Relaxed structures: RhPdO2

In RhPdO2, a fraction x of the Pd atoms was replaced by Pt. Every composition used one cell of 12 atoms with 3 of these sites, and the atoms and the lattice relaxed.

RhPdO2 (R-3m), relaxed in HSE12s:
{"group": "R-3m", "cell": {"a": 3.024, "c": 17.817}, "sites": [["O", "6c", 0, 0, 0.1108], ["Pd", "3a", 0, 0, 0], ["Rh", "3b", 0, 0, 0.5]]}

Rh3Pd2PtO6 (C2/m), relaxed in PBEsol (doubtful: two programs disagree under PBEsol):
{"group": "C2/m", "cell": {"a": 5.204, "b": 9.014, "c": 6.259, "beta": 106.09}, "sites": [["O", "4i", 0.1094, 0, 0.328], ["O", "8j", 0.1101, 0.3333, 0.3304], ["Pd", "4g", 0, 0.3333, 0], ["Pt", "2a", 0, 0, 0], ["Rh", "2d", 0, 0.5, 0.5], ["Rh", "4h", 0, 0.1667, 0.5]]}

Rh3Pd2PtO6 (C2/m), relaxed in HSE06:
{"group": "C2/m", "cell": {"a": 5.234, "b": 9.067, "c": 6.235, "beta": 106.25}, "sites": [["O", "4i", 0.1103, 0, 0.3313], ["O", "8j", 0.1106, 0.3334, 0.3316], ["Pd", "4g", 0, 0.3334, 0], ["Pt", "2a", 0, 0, 0], ["Rh", "2d", 0, 0.5, 0.5], ["Rh", "4h", 0, 0.1668, 0.5]]}

Rh3Pd2PtO6 (C2/m), relaxed in HSE12s:
{"group": "C2/m", "cell": {"a": 5.219, "b": 9.042, "c": 6.207, "beta": 106.27}, "sites": [["O", "4i", 0.1105, 0, 0.3319], ["O", "8j", 0.1106, 0.3334, 0.3317], ["Pd", "4g", 0, 0.3334, 0], ["Pt", "2a", 0, 0, 0], ["Rh", "2d", 0, 0.5, 0.5], ["Rh", "4h", 0, 0.1668, 0.5]]}

Rh3PdPt2O6 (C2/m), relaxed in PBEsol (doubtful: two programs disagree under PBEsol):
{"group": "C2/m", "cell": {"a": 5.182, "b": 8.975, "c": 6.282, "beta": 105.97}, "sites": [["O", "4i", 0.1099, 0.5, 0.33], ["O", "8j", 0.1092, 0.1666, 0.3275], ["Pd", "2b", 0, 0.5, 0], ["Pt", "4g", 0, 0.1666, 0], ["Rh", "2c", 0, 0, 0.5], ["Rh", "4h", 0, 0.3333, 0.5]]}

RhPtO2 (R-3m), relaxed in r2SCAN (doubtful: two programs disagree under PBEsol):
{"group": "R-3m", "cell": {"a": 3.001, "c": 18.265}, "sites": [["O", "6c", 0, 0, 0.1092], ["Pt", "3a", 0, 0, 0], ["Rh", "3b", 0, 0, 0.5]]}

RhPtO2 (R-3m), relaxed in HSE06:
{"group": "R-3m", "cell": {"a": 2.996, "c": 18.1}, "sites": [["O", "6c", 0, 0, 0.1099], ["Pt", "3a", 0, 0, 0], ["Rh", "3b", 0, 0, 0.5]]}

RhPtO2 (R-3m), relaxed in HSE12s:
{"group": "R-3m", "cell": {"a": 2.989, "c": 18.017}, "sites": [["O", "6c", 0, 0, 0.1101], ["Pt", "3a", 0, 0, 0], ["Rh", "3b", 0, 0, 0.5]]}
